Relaxed structures: I4/mmm TaNi2(001) on C2/m Sc2Si2O7(010)

6 cells of TaNi2(001) on 2 of Sc2Si2O7(010), with [210] along [101]; the film is strained by +1.8% and −0.9% in the plane and −0.2% along its normal. The learned potential PET-MAD placed the film on the substrate, for up to three pairs of terminations. DFT then relaxed up to 6 Å on each side of the interface, with the rest of the substrate held and the rest of the film rigid, and the same atoms of each slab alone.

The interface (36 Ni, 70 O, 20 Sc, 20 Si and 18 Ta atoms), relaxed in r2SCAN+rVV10:
164
Lattice="3.2479 6.3531 0 -6.1141 6.3531 0 0 0 46.08" pbc="T T F"
O 0.714 1.758 7.016
O -2.15 4.596 7.013
O -0.719 8.111 7.016
O -3.583 10.949 7.013
Sc -0.717 3.176 7.097
Sc -2.15 9.529 7.097
O -3.774 6.353 8.204
O 0.907 6.353 8.204
Si -2.99 4.953 8.342
Si 1.691 4.953 8.342
Si -4.556 7.753 8.343
Si 0.125 7.753 8.343
O -1.839 2.424 8.544
O 0.405 3.931 8.544
O -3.272 8.777 8.544
O -1.029 10.284 8.544
O 0.653 1.441 9.716
O -2.086 4.913 9.716
O -0.78 7.794 9.716
O -3.519 11.266 9.716
Sc -0.717 3.177 10.123
Sc -2.15 9.531 10.123
Sc 0 0.001 11.053
Sc -1.433 6.354 11.053
O -1.366 1.674 11.369
O -0.069 4.68 11.37
O -2.799 8.027 11.369
O -1.502 11.034 11.37
O -3.057 3.177 12.696
O 1.624 3.177 12.696
Si -3.807 4.601 12.696
Si 0.874 4.601 12.696
O -2.588 5.679 12.696
O 2.093 5.679 12.696
O -4.959 7.027 12.696
O -0.278 7.027 12.696
Si -3.74 8.105 12.696
Si 0.941 8.105 12.696
O -1.378 1.675 14.037
O -0.055 4.678 14.037
O -2.812 8.028 14.037
O -1.488 11.031 14.037
Sc 0 0 14.316
Sc -1.433 6.353 14.316
Sc -0.717 3.177 15.325
Sc -2.15 9.53 15.325
O 0.662 1.502 15.604
O -2.095 4.851 15.604
O -0.771 7.855 15.604
O -3.528 11.204 15.604
O -1.872 2.503 16.945
O 0.439 3.85 16.945
Si -3.024 4.929 16.945
Si 1.657 4.929 16.945
O -3.774 6.353 16.945
O 0.907 6.353 16.945
Si -4.523 7.778 16.945
Si 0.158 7.778 16.945
O -3.305 8.856 16.945
O -0.994 10.203 16.945
O 0.662 1.502 18.285
O -2.095 4.851 18.285
O -0.771 7.855 18.285
O -3.528 11.204 18.285
Sc -0.717 3.177 18.564
Sc -2.15 9.53 18.564
Sc 0 0 19.573
Sc -1.433 6.353 19.573
O -1.378 1.675 19.852
O -0.055 4.678 19.852
O -2.812 8.028 19.852
O -1.488 11.031 19.852
O -3.057 3.177 21.193
O 1.624 3.177 21.193
Si -3.807 4.601 21.193
Si 0.874 4.601 21.193
O -2.588 5.679 21.193
O 2.093 5.679 21.193
O -4.959 7.027 21.193
O -0.278 7.027 21.193
Si -3.74 8.105 21.193
Si 0.941 8.105 21.193
O -1.375 1.656 22.525
O -0.067 4.672 22.522
O -2.799 8.035 22.522
O -1.491 11.05 22.525
Sc 0 0 22.825
Sc -1.433 6.353 22.827
Sc -0.755 3.159 23.781
Sc -2.112 9.547 23.781
O -2.05 4.83 24.132
O -0.817 7.876 24.133
O 0.672 1.403 24.17
O -3.538 11.306 24.172
O 0.408 3.802 25.307
O -3.276 8.905 25.308
O -1.889 2.379 25.422
Si 1.552 4.949 25.441
Si -4.42 7.758 25.44
O -0.978 10.327 25.421
Si -2.912 4.949 25.522
O 0.68 6.288 25.535
O -3.547 6.419 25.532
Si 0.044 7.758 25.523
O -1.946 4.69 26.81
O 2.339 4.716 26.846
O -5.209 7.988 26.844
O -0.922 8.017 26.811
Sc -0.649 3.021 26.89
Sc -2.217 9.687 26.889
Ni 1.794 4.747 28.704
Ni -1.692 4.819 28.717
Ni -1.187 7.883 28.717
Ni -4.672 7.955 28.704
Ni -4.57 4.766 28.952
Ni 1.691 7.939 28.95
Ta 0.145 6.271 30.049
Ta -3.025 6.431 30.05
Ta 0.012 3.198 30.068
Ta 3.241 6.352 30.07
Ta -2.892 9.505 30.068
Ta 0.183 9.528 30.079
Ni 1.703 4.734 31.305
Ni -1.541 4.784 31.3
Ni -1.34 7.919 31.3
Ni -4.583 7.969 31.306
Ni -4.571 4.791 31.416
Ni 1.687 7.91 31.416
Ni 0.043 3.216 32.611
Ni 0.102 6.286 32.608
Ni -2.985 6.416 32.608
Ni 3.24 6.352 32.633
Ni -2.926 9.486 32.611
Ni 0.183 9.528 32.639
Ta -1.473 4.763 33.939
Ta 1.648 4.763 33.939
Ta -4.53 7.939 33.939
Ta -1.409 7.939 33.939
Ta 1.712 7.939 33.939
Ta -1.345 11.116 33.939
Ni 0.054 3.175 35.241
Ni -3.003 6.351 35.241
Ni 0.117 6.351 35.241
Ni 3.238 6.351 35.241
Ni -2.94 9.528 35.241
Ni 0.181 9.528 35.241
Ni -1.475 4.764 36.504
Ni 1.646 4.764 36.504
Ni -4.532 7.941 36.504
Ni -1.411 7.94 36.504
Ni 1.71 7.94 36.504
Ni -1.347 11.117 36.504
Ta 0.051 3.17 37.851
Ta -3.006 6.347 37.851
Ta 0.115 6.347 37.851
Ta 3.235 6.347 37.851
Ta -2.942 9.524 37.851
Ta 0.178 9.524 37.851
Ni -1.478 4.76 39.068
Ni 1.642 4.76 39.068
Ni -4.535 7.936 39.068
Ni -1.415 7.936 39.068
Ni 1.706 7.936 39.068
Ni -1.351 11.113 39.068

The strained slab of I4/mmm TaNi2(001) alone (36 Ni and 18 Ta atoms), relaxed in r2SCAN+rVV10:
54
Lattice="3.2479 6.3531 0 -6.1141 6.3531 0 0 0 24" pbc="T T F"
Ni -1.476 4.761 6.874
Ni 1.645 4.761 6.874
Ni -4.534 7.937 6.874
Ni -1.412 7.937 6.874
Ni 1.708 7.937 6.874
Ni -1.349 11.114 6.874
Ta 0.052 3.172 8.106
Ta -3.005 6.349 8.106
Ta 0.116 6.349 8.107
Ta 3.236 6.349 8.107
Ta -2.941 9.526 8.107
Ta 0.179 9.525 8.106
Ni -1.477 4.76 9.425
Ni 1.644 4.76 9.425
Ni -4.534 7.937 9.425
Ni -1.413 7.937 9.425
Ni 1.708 7.938 9.425
Ni -1.348 11.115 9.425
Ni 0.052 3.172 10.691
Ni -3.005 6.349 10.691
Ni 0.116 6.349 10.69
Ni 3.236 6.348 10.69
Ni -2.941 9.526 10.69
Ni 0.179 9.525 10.69
Ta -1.476 4.761 12.002
Ta 1.644 4.76 12.002
Ta -4.533 7.937 12.002
Ta -1.413 7.937 12.002
Ta 1.708 7.937 12.002
Ta -1.349 11.114 12.002
Ni 0.05 3.173 13.304
Ni -3.007 6.349 13.304
Ni 0.114 6.349 13.304
Ni 3.234 6.349 13.304
Ni -2.943 9.526 13.304
Ni 0.177 9.526 13.304
Ni -1.478 4.762 14.567
Ni 1.642 4.762 14.567
Ni -4.535 7.938 14.567
Ni -1.415 7.938 14.567
Ni 1.706 7.938 14.567
Ni -1.351 11.115 14.567
Ta 0.047 3.168 15.914
Ta -3.01 6.345 15.914
Ta 0.111 6.345 15.914
Ta 3.232 6.345 15.914
Ta -2.946 9.521 15.914
Ta 0.175 9.521 15.914
Ni -1.482 4.758 17.131
Ni 1.639 4.758 17.131
Ni -4.539 7.934 17.131
Ni -1.418 7.934 17.131
Ni 1.702 7.934 17.131
Ni -1.355 11.111 17.131
